Relaxed structures: I-42d MgGeAs2(001) on I4/mmm Ba2ZrO4(001)

1 cell of MgGeAs2(001) on 2 of Ba2ZrO4(001), with [100] along [1-10]; the film is strained by −0.5% and −0.5% in the plane and +0.7% along its normal. The learned potential PET-MAD placed the film on the substrate, for up to three pairs of terminations. DFT then relaxed up to 6 Å on each side of the interface, with the rest of the substrate held and the rest of the film rigid, and the same atoms of each slab alone.

The interface (16 As, 12 Ba, 8 Ge, 8 Mg, 24 O and 6 Zr atoms), relaxed in r2SCAN+rVV10:
74
Lattice="4.1816 4.1816 0 -4.1816 4.1816 0 0 0 56" pbc="T T F"
O -0.012 4.186 7.461
O 4.17 4.186 7.461
Ba -2.087 2.093 7.579
Ba -2.087 6.275 7.579
Zr -0.003 0.002 9.525
O -0.007 2.093 9.531
O -2.095 4.179 9.528
Zr -0.003 4.184 9.525
O 2.086 4.179 9.528
O -0.007 6.275 9.531
Ba 2.088 2.091 11.533
Ba 2.088 6.273 11.533
O -0.005 0.008 11.675
O -0.005 4.19 11.675
O -2.091 2.091 14.138
O 2.091 2.091 14.138
Ba 0 0 14.274
Ba 0 4.182 14.274
Zr -2.091 2.091 16.257
O 0 2.091 16.257
Zr 2.091 2.091 16.257
O -2.091 4.182 16.257
O 2.091 4.182 16.257
O 0 6.272 16.257
Ba 0 0 18.239
Ba 0 4.182 18.239
O -2.091 2.091 18.375
O 2.091 2.091 18.375
O 0.069 4.272 20.829
O -0.072 8.231 20.897
Ba 2.108 2.115 20.998
Ba 2.064 6.251 21.004
O 0.016 2.074 22.828
O -2.103 4.164 22.86
Zr -0.032 4.182 22.896
Zr 0.004 0.005 23.004
O 2.087 4.208 23.058
O -0.03 6.261 23.121
O -0.116 3.859 24.943
Ba 1.972 2.219 25.028
Ba 2.069 6.268 25.09
O -3.996 4.298 25.192
As -0.379 4.585 26.698
Mg -3.941 4.163 27.244
Ge 1.698 4.268 27.881
As 1.196 2.109 28.875
As 1.028 6.383 29.003
Ge -1.009 6.163 30.336
Mg -0.95 2.109 30.375
As 3.269 4.025 31.701
As -1.06 4.247 31.799
Ge -3.08 4.131 33.133
Mg 1.101 4.132 33.13
As 1 1.941 34.524
As 1.201 6.321 34.525
Ge -0.99 2.039 35.92
Mg -0.992 6.22 35.915
As -0.889 4.029 37.312
As 3.091 4.229 37.312
Mg -3.08 4.132 38.704
Ge 1.101 4.131 38.707
As 1.201 2.14 40.099
As 1 6.123 40.098
Mg -0.992 2.038 41.489
Ge -0.99 6.22 41.494
As 3.293 4.029 42.886
As -1.091 4.229 42.886
Ge -3.061 4.151 44.25
Mg 1.07 4.094 44.324
As 1.164 6.357 45.661
As 1.083 1.889 45.777
Ge -1.055 1.493 46.853
Mg -0.897 6.604 47.238
As 2.362 4.414 48.577

The strained slab of I-42d MgGeAs2(001) alone (16 As, 8 Ge and 8 Mg atoms), relaxed in r2SCAN+rVV10:
32
Lattice="4.1816 4.1816 0 -4.1816 4.1816 0 0 0 35.84" pbc="T T F"
As 0.453 5.76 7.004
Mg -3.313 4.194 7.771
Ge 2.228 4.429 8.015
As 1.294 2.304 9.009
As 0.978 6.291 9.338
Mg -0.824 2.001 10.501
Ge -1.107 6.13 10.645
As 3.216 4.001 11.974
As -1.166 4.134 12.005
Ge -3.156 4.065 13.388
Mg 1.025 4.066 13.385
As 0.923 1.876 14.779
As 1.125 6.256 14.78
Ge -1.066 1.973 16.175
Mg -1.068 6.154 16.17
As -0.965 3.964 17.567
As 3.015 4.163 17.567
Mg -3.157 4.066 18.959
Ge 1.025 4.065 18.962
As 1.125 2.074 20.355
As 0.923 6.057 20.353
Mg -1.068 1.973 21.745
Ge -1.066 6.155 21.75
As 3.217 3.964 23.142
As -1.167 4.163 23.141
Ge -3.138 4.085 24.505
Mg 0.994 4.029 24.58
As 1.088 6.292 25.916
As 1.007 1.824 26.033
Ge -1.132 1.427 27.109
Mg -0.973 6.538 27.494
As 2.285 4.349 28.833
